Relaxed structures from a DFT study of S on As's site at the As core of the 90° Shockley partial in GaAs (F-43m)

They can include metastable forms and reference structures, such as a clean host or a free molecule. Learned potentials proposed many of the starting structures, and made any amorphous part.

The defect in the dipole's cell (As287Ga288S, charge -1), relaxed in r2SCAN:
576
Lattice="19.6274 -19.6999 0.0151 21.968 19.6999 -0.0305 0 0 16.0337" pbc="T T T"
As 22.623 -13.537 0.006
Ga 17.997 -12.712 0.006
As 10.975 -10.269 0.013
As 17.967 -10.252 0.007
As 24.878 -10.232 0.004
Ga 20.288 -9.434 0.007
As 20.323 -6.978 0.011
As 27.2 -6.987 0.011
Ga 22.64 -6.15 0.01
Ga 29.5 -6.194 0.029
Ga 8.597 -6.118 0.012
Ga 15.702 -6.144 0.001
As 29.542 -3.751 0.031
As 8.505 -3.661 0.013
As 15.83 -3.687 -0.001
As 22.755 -3.696 0.017
Ga 3.813 -2.866 0.006
Ga 18.191 -2.872 0.008
Ga 25.069 -2.859 0.008
As 18.531 -0.427 0.009
As 25.382 -0.416 0.009
Ga 1.11 0.416 0.01
Ga 20.852 0.418 -0.002
As 28.124 2.817 0.007
As 35.432 2.82 -0.013
As 21.14 2.867 0.007
As 14.359 3 -0.006
Ga 16.642 3.747 0.005
Ga 23.474 3.701 0.008
As 30.594 6.055 0.01
As 16.712 6.183 0.005
As 23.582 6.159 0.004
Ga 32.922 6.934 -0.014
Ga 19.006 6.988 0
Ga 25.912 6.976 0.009
As 12.131 9.42 -0.016
As 19.025 9.435 -0.003
As 25.947 9.438 -0.002
Ga 14.426 10.217 0.013
Ga 21.322 10.263 -0.009
Ga 28.275 10.254 0.002
As 14.4 12.658 0.042
As 21.283 12.718 -0.02
As 28.249 12.721 -0.013
Ga 16.688 13.466 -0.021
Ga 23.585 13.543 -0.02
As 3.451 -0.415 0.071
Ga 7.91 0.399 0.055
Ga 30.534 3.545 0.053
Ga 31.841 -3.024 0.187
Ga 13.888 0.617 0.274
As 32.351 -0.636 0.63
Ga 11.644 0.609 1.305
As 34.662 -0.614 1.705
Ga 12.178 -6.053 1.941
As 12.241 -3.57 1.852
As 10.968 2.932 1.896
Ga 8.703 7.014 1.948
As 16.979 -16.817 1.994
Ga 19.283 -15.985 2.006
As 19.168 -13.533 2.007
As 26.045 -13.504 1.989
Ga 14.463 -12.75 2.008
Ga 21.475 -12.713 2.008
As 14.463 -10.267 2.005
As 21.439 -10.259 2.009
As 28.305 -10.256 1.993
Ga 30.615 -9.506 2.005
Ga 9.815 -9.397 2.021
Ga 16.798 -9.436 2.013
Ga 23.741 -9.429 2.012
As 30.605 -7.082 2.012
As 16.838 -6.968 2.021
As 23.769 -6.979 2.014
As 9.829 -6.903 2.011
Ga 19.176 -6.155 2.018
Ga 26.073 -6.165 2.011
As 5.028 -3.671 2.019
As 19.3 -3.695 2.028
As 26.16 -3.713 2.013
Ga 35.095 -3.022 1.978
Ga 21.636 -2.86 2.019
Ga 28.464 -2.916 2.029
Ga 14.685 -2.811 1.983
As 28.703 -0.458 1.97
As 21.925 -0.41 2.027
Ga 17.501 0.407 2.041
Ga 24.26 0.431 1.998
Ga 39.286 0.431 1.953
As 4.237 2.872 1.995
As 17.716 2.864 2.01
As 24.619 2.875 2.015
Ga 34.137 3.564 1.987
Ga 20.02 3.694 2.014
Ga 26.994 3.675 2.017
Ga 6.491 3.755 1.959
Ga 13.211 3.821 1.971
As 27.079 6.143 2.013
As 34.092 6.066 1.983
As 13.269 6.24 2.002
As 20.129 6.15 2.006
Ga 29.435 6.922 2.022
Ga 15.574 6.984 2.007
Ga 22.437 6.984 2.008
As 15.58 9.42 2.012
As 22.474 9.443 1.999
As 29.464 9.417 2.003
Ga 17.872 10.237 2.001
Ga 24.788 10.272 2
As 17.835 12.684 1.992
As 24.763 12.732 1.989
Ga 20.119 13.521 1.985
Ga 27.082 13.567 1.994
As 20.012 15.974 1.967
Ga 22.289 16.815 1.969
As 21.969 19.273 1.974
Ga 32.891 -6.304 2.097
Ga 7.348 -2.792 2.059
As 15.21 -0.4 2.066
Ga 4.65 0.424 2.06
As 31.689 2.748 2.108
As 32.853 -3.878 2.199
As 7.034 -0.338 2.2
Ga 30.971 0.375 2.384
As 11.756 -0.362 3.636
Ga 35.701 0.409 3.818
Ga 11.193 -2.751 3.913
As 38.087 -0.43 3.886
Ga 9.856 3.803 3.926
As 9.845 6.234 3.945
As 20.438 -16.823 4.009
Ga 22.73 -15.994 4.017
As 15.674 -13.545 4.006
As 22.618 -13.543 4.013
Ga 17.997 -12.719 4.01
Ga 24.909 -12.72 4.009
As 10.98 -10.266 4.019
As 17.971 -10.26 4.012
As 24.865 -10.274 4.012
Ga 27.16 -9.475 4.003
Ga 13.303 -9.39 4.001
Ga 20.29 -9.44 4.014
As 20.328 -6.984 4.017
As 27.157 -7.044 4.014
As 13.323 -6.901 3.982
Ga 29.466 -6.332 4.016
Ga 22.642 -6.152 4.016
Ga 15.681 -6.111 4.024
Ga 8.675 -6.004 4.022
As 29.451 -3.92 4.011
As 36.239 -3.767 3.996
As 22.758 -3.698 4.019
As 15.776 -3.645 4.037
As 8.701 -3.495 4.028
Ga 3.789 -2.878 4.011
Ga 18.159 -2.852 4.031
Ga 25.073 -2.873 4.015
As 3.448 -0.422 4.012
As 25.332 -0.419 4.015
Ga 1.132 0.422 3.985
Ga 27.639 0.394 3.958
As 28.138 2.826 4.041
As 14.283 2.87 3.961
As 21.148 2.871 4.021
As 35.413 2.852 3.968
As 7.572 2.999 3.989
Ga 16.58 3.679 4.007
Ga 23.48 3.707 4.018
Ga 37.749 3.696 3.961
As 16.681 6.134 4.009
As 23.593 6.168 4.012
Ga 32.935 6.939 3.997
Ga 12.136 7.017 4.006
Ga 18.982 6.956 4.009
Ga 25.925 6.992 4.011
As 12.129 9.443 4.012
As 19.013 9.409 4.001
As 25.969 9.461 4.003
Ga 14.441 10.187 4.027
Ga 21.31 10.247 4.002
Ga 28.304 10.292 4.001
As 21.275 12.703 3.99
As 28.309 12.78 3.992
Ga 16.69 13.482 4
Ga 23.575 13.531 3.989
As 23.461 15.986 3.976
Ga 18.854 16.818 3.958
As 18.506 -0.408 4.097
Ga 14.055 0.395 4.053
Ga 20.848 0.42 4.06
Ga 30.561 3.598 4.107
As 30.593 6.088 4.059
As 14.428 12.613 4.055
Ga 31.666 -3.053 4.2
Ga 8.071 0.61 4.288
As 31.145 -0.649 4.71
Ga 10.309 0.6 5.329
As 28.875 -0.614 5.809
As 34.811 -0.481 5.864
Ga 39.253 0.419 5.908
As 10.938 2.924 5.908
As 16.957 -16.826 6
Ga 19.27 -15.997 6.011
As 19.16 -13.541 6.017
As 26.043 -13.502 6.027
Ga 14.507 -12.704 6.011
Ga 21.469 -12.722 6.02
As 21.433 -10.266 6.021
As 28.308 -10.257 6.007
As 14.485 -10.235 6.002
Ga 30.61 -9.481 6.034
Ga 9.817 -9.397 6.024
Ga 16.817 -9.423 6.015
Ga 23.735 -9.439 6.015
As 30.604 -7.053 6.042
As 16.857 -6.964 6.013
As 23.759 -6.99 6.022
As 9.829 -6.904 6.025
Ga 19.192 -6.151 6.021
Ga 26.065 -6.195 6.021
Ga 12.176 -6.054 6.007
As 5.002 -3.701 6.008
As 19.321 -3.696 6.021
As 26.132 -3.75 6.028
As 12.229 -3.566 6.007
Ga 28.433 -3.017 6
Ga 21.659 -2.863 6.029
Ga 35.086 -2.946 5.982
Ga 7.307 -2.812 6.01
As 21.989 -0.416 6.045
Ga 24.312 0.436 6.041
As 4.232 2.878 6.01
As 17.693 2.864 6.021
As 24.62 2.883 6.028
Ga 13.229 3.715 5.975
Ga 20.011 3.685 6.02
Ga 26.979 3.694 6.019
Ga 34.232 3.684 6.014
Ga 6.497 3.758 6.019
As 20.122 6.146 6.016
As 34.154 6.149 5.998
As 13.254 6.165 5.997
As 27.076 6.158 6.021
Ga 8.708 7.005 5.967
Ga 15.556 6.95 6.015
Ga 22.434 6.976 6.014
Ga 29.422 6.963 6.039
As 15.579 9.389 6.026
As 22.469 9.434 6.007
As 29.458 9.443 6.016
Ga 17.87 10.218 6.004
Ga 24.784 10.258 6.006
As 17.844 12.664 5.992
As 24.752 12.717 5.995
Ga 20.12 13.527 5.99
Ga 27.069 13.544 5.99
As 20.012 15.986 5.967
Ga 22.292 16.826 5.976
As 21.979 19.286 5.953
Ga 32.905 -6.304 6.065
As 32.879 -3.875 6.115
Ga 14.641 -2.782 6.064
As 6.751 -0.402 6.093
Ga 4.471 0.414 6.051
Ga 17.321 0.418 6.093
As 31.909 2.815 6.116
As 14.927 -0.331 6.208
Ga 32.578 0.431 6.346
As 10.198 -0.387 7.638
Ga 35.938 0.383 7.841
Ga 10.815 -2.775 7.913
As 38.236 -0.438 7.945
Ga 9.871 3.774 7.928
As 20.429 -16.825 8.02
Ga 22.72 -15.995 8.024
As 15.68 -13.533 8.019
As 22.623 -13.537 8.024
Ga 18.001 -12.71 8.025
Ga 24.906 -12.674 8.019
As 10.982 -10.256 8.032
As 17.972 -10.249 8.025
As 24.88 -10.231 8.022
Ga 13.315 -9.418 8.011
Ga 20.293 -9.431 8.027
Ga 27.184 -9.428 8.011
As 20.331 -6.973 8.03
As 27.205 -6.982 8.027
As 13.357 -6.944 7.99
Ga 29.511 -6.193 8.043
Ga 8.597 -6.118 8.03
Ga 15.707 -6.139 8.021
Ga 22.651 -6.146 8.032
As 36.243 -3.799 7.967
As 8.504 -3.66 8.031
As 15.836 -3.683 8.019
As 22.776 -3.688 8.036
As 29.565 -3.738 8.04
Ga 3.811 -2.866 8.024
Ga 18.199 -2.867 8.031
Ga 25.102 -2.861 8.038
As 18.545 -0.423 8.035
As 25.525 -0.419 7.98
Ga 1.105 0.416 8.03
Ga 20.874 0.417 8.036
Ga 27.922 0.413 7.986
As 35.444 2.819 7.995
As 7.627 2.881 8
As 21.144 2.869 8.028
As 28.188 2.856 8.001
As 14.357 3.001 8.013
Ga 23.477 3.702 8.032
Ga 37.753 3.707 7.99
Ga 16.64 3.75 8.025
As 30.605 6.093 8.035
As 9.838 6.209 7.967
As 16.71 6.185 8.025
As 23.583 6.159 8.024
Ga 12.135 6.988 7.999
Ga 19.003 6.991 8.019
Ga 25.914 6.971 8.028
Ga 32.939 6.952 8.006
As 12.129 9.42 8.014
As 19.023 9.438 8.016
As 25.948 9.435 8.016
Ga 14.434 10.189 8.029
Ga 21.32 10.265 8.009
Ga 28.274 10.257 8.021
As 21.282 12.72 7.999
As 28.248 12.723 8.005
Ga 16.694 13.46 7.989
Ga 23.584 13.545 7.998
As 23.474 16 7.985
Ga 18.859 16.798 7.973
As 3.447 -0.415 8.089
Ga 7.908 0.399 8.074
Ga 30.594 3.603 8.083
As 14.417 12.62 8.05
Ga 31.886 -3.043 8.166
Ga 13.884 0.619 8.293
As 32.47 -0.654 8.574
Ga 11.641 0.61 9.323
As 34.729 -0.623 9.703
As 12.242 -3.569 9.869
As 10.967 2.932 9.915
As 16.978 -16.818 10.016
Ga 19.283 -15.985 10.026
As 19.17 -13.532 10.026
As 26.046 -13.5 10.008
Ga 14.469 -12.749 10.025
Ga 21.477 -12.71 10.027
As 14.468 -10.265 10.022
As 21.445 -10.255 10.028
As 28.305 -10.246 10.014
Ga 30.609 -9.483 10.03
Ga 9.818 -9.395 10.041
Ga 16.803 -9.433 10.031
Ga 23.748 -9.421 10.03
As 30.599 -7.052 10.046
As 16.846 -6.964 10.039
As 23.783 -6.97 10.034
As 9.83 -6.901 10.029
Ga 26.089 -6.15 10.033
Ga 12.179 -6.052 9.959
Ga 19.185 -6.149 10.037
As 5.026 -3.67 10.037
As 19.319 -3.689 10.046
As 26.193 -3.697 10.043
Ga 35.125 -3.036 9.983
Ga 21.662 -2.854 10.042
Ga 14.686 -2.81 10
As 22.01 -0.409 10.035
Ga 24.39 0.416 10.023
Ga 39.27 0.428 9.976
As 4.237 2.875 10.013
As 17.716 2.867 10.028
As 24.644 2.87 10.025
Ga 34.151 3.559 10.004
Ga 20.02 3.697 10.032
Ga 27.016 3.656 10.043
Ga 6.491 3.759 9.977
Ga 13.209 3.821 9.99
As 27.09 6.131 10.025
As 34.101 6.064 10
As 13.268 6.24 10.022
As 20.128 6.154 10.024
Ga 29.437 6.935 10.047
Ga 8.703 7.021 9.967
Ga 15.574 6.984 10.03
Ga 22.437 6.986 10.026
As 15.581 9.419 10.039
As 22.472 9.445 10.017
As 29.464 9.425 10.023
Ga 17.87 10.24 10.02
Ga 24.787 10.271 10.017
As 17.832 12.688 10.011
As 24.761 12.733 10.007
Ga 20.116 13.524 10.003
Ga 27.08 13.568 10.012
As 20.006 15.977 9.985
Ga 22.284 16.817 9.987
As 21.958 19.274 9.994
Ga 32.905 -6.339 10.09
Ga 28.506 -2.902 10.055
Ga 7.346 -2.791 10.078
As 28.813 -0.45 10.077
As 15.209 -0.399 10.081
Ga 4.647 0.425 10.079
Ga 17.499 0.409 10.058
As 31.712 2.747 10.127
As 32.897 -3.926 10.161
As 7.031 -0.337 10.219
Ga 31.108 0.343 10.293
As 11.754 -0.362 11.652
Ga 11.192 -2.751 11.93
As 38.072 -0.431 11.917
Ga 35.67 0.383 11.874
Ga 9.856 3.806 11.943
As 20.44 -16.82 12.028
Ga 22.732 -15.988 12.035
As 15.671 -13.552 12.025
As 22.625 -13.535 12.031
Ga 17.994 -12.721 12.029
Ga 24.916 -12.703 12.027
As 10.982 -10.272 12.037
As 17.972 -10.261 12.03
As 24.881 -10.253 12.031
Ga 13.303 -9.393 12.018
Ga 20.293 -9.437 12.032
Ga 27.177 -9.435 12.023
As 20.337 -6.98 12.034
As 27.19 -6.994 12.038
As 13.324 -6.903 11.998
Ga 29.49 -6.213 12.049
Ga 15.681 -6.111 12.039
Ga 22.654 -6.143 12.037
Ga 8.674 -6.004 12.04
As 36.235 -3.764 12.026
As 22.787 -3.69 12.04
As 8.7 -3.495 12.044
Ga 3.785 -2.877 12.029
Ga 18.164 -2.851 12.042
As 3.442 -0.421 12.03
Ga 1.124 0.423 12.005
As 35.406 2.833 11.991
As 14.283 2.87 11.977
As 21.156 2.87 12.03
As 7.573 3.001 12.006
Ga 16.58 3.681 12.024
Ga 23.491 3.698 12.032
Ga 37.741 3.688 11.984
As 16.681 6.137 12.031
As 9.845 6.238 11.962
As 23.597 6.162 12.023
Ga 32.937 6.931 12.015
Ga 12.136 7.024 12.022
Ga 18.981 6.96 12.026
Ga 25.928 6.985 12.024
As 19.011 9.413 12.02
As 12.128 9.451 12.029
As 25.97 9.456 12.016
Ga 21.309 10.25 12.02
Ga 28.303 10.294 12.021
As 21.272 12.706 12.009
As 28.308 12.781 12.01
Ga 16.686 13.487 12.02
Ga 23.573 13.532 12.007
As 23.456 15.987 11.994
Ga 18.849 16.819 11.981
As 29.5 -3.776 12.082
As 15.779 -3.645 12.05
Ga 31.775 -3.018 12.131
Ga 25.109 -2.854 12.058
As 18.521 -0.408 12.099
As 25.454 -0.415 12.056
Ga 14.053 0.395 12.068
Ga 20.871 0.417 12.052
As 28.147 2.823 12.072
Ga 30.541 3.592 12.113
As 30.598 6.083 12.072
Ga 14.439 10.2 12.052
As 14.421 12.627 12.081
S 32.015 -0.702 12.15
Ga 27.825 0.359 12.189
Ga 8.072 0.611 12.305
Ga 10.309 0.601 13.345
Ga 39.241 0.415 13.935
As 10.939 2.925 13.923
As 16.955 -16.827 14.021
Ga 19.268 -15.996 14.03
As 19.161 -13.539 14.035
As 26.046 -13.497 14.044
Ga 14.489 -12.725 14.028
Ga 21.471 -12.716 14.036
As 14.476 -10.251 14.018
As 21.44 -10.259 14.037
As 28.312 -10.247 14.023
Ga 30.61 -9.46 14.044
Ga 9.816 -9.401 14.04
Ga 16.809 -9.432 14.031
Ga 23.743 -9.423 14.032
As 16.852 -6.971 14.028
As 23.778 -6.972 14.041
As 9.829 -6.907 14.041
Ga 19.188 -6.155 14.035
Ga 12.175 -6.056 14.022
Ga 26.085 -6.149 14.044
As 5.002 -3.701 14.024
As 19.317 -3.7 14.033
As 12.229 -3.568 14.022
Ga 21.655 -2.865 14.037
Ga 35.09 -2.928 14.02
Ga 7.307 -2.812 14.026
As 34.796 -0.474 13.957
As 21.98 -0.419 14.044
Ga 24.303 0.424 14.034
As 4.234 2.88 14.026
As 17.695 2.862 14.034
As 24.621 2.876 14.041
Ga 34.193 3.631 14.029
Ga 13.231 3.715 13.99
Ga 20.014 3.683 14.03
Ga 6.498 3.762 14.035
As 20.124 6.144 14.029
As 34.134 6.11 14.017
As 13.256 6.165 14.009
As 27.073 6.16 14.037
Ga 8.71 7.013 13.982
Ga 15.555 6.958 14.035
Ga 22.436 6.973 14.027
As 22.47 9.432 14.021
As 29.458 9.437 14.031
Ga 17.869 10.222 14.023
Ga 24.785 10.256 14.019
As 17.838 12.668 14.014
As 24.752 12.715 14.009
Ga 20.116 13.53 14.009
Ga 27.069 13.544 14.007
As 20.005 15.988 13.992
Ga 22.287 16.827 13.996
As 21.972 19.287 13.975
As 30.602 -7.029 14.057
Ga 32.892 -6.253 14.085
As 32.864 -3.814 14.144
As 26.194 -3.704 14.061
Ga 14.641 -2.783 14.077
Ga 28.473 -2.796 14.079
As 29.095 -0.454 14.107
As 6.752 -0.401 14.109
Ga 4.472 0.416 14.066
Ga 17.324 0.416 14.096
As 31.852 2.74 14.101
Ga 26.981 3.699 14.051
Ga 29.421 6.954 14.055
As 15.575 9.4 14.05
As 14.929 -0.333 14.218
Ga 32.442 0.328 14.266
As 10.2 -0.387 15.654
Ga 10.816 -2.776 15.928
Ga 27.737 0.36 15.917
Ga 35.924 0.388 15.904
Ga 9.872 3.775 15.943
As 20.43 -16.825 16.035
Ga 22.721 -15.994 16.039
As 15.674 -13.535 16.036
Ga 24.905 -12.675 16.035
Ga 13.308 -9.426 16.026
Ga 27.181 -9.43 16.028
As 13.352 -6.951 16.005
As 36.232 -3.795 16.004
As 38.224 -0.437 15.978
As 7.629 2.881 16.015
Ga 37.743 3.707 16.006
As 9.841 6.21 15.98
Ga 12.138 6.988 16.009
As 23.476 15.999 16
Ga 18.85 16.799 16
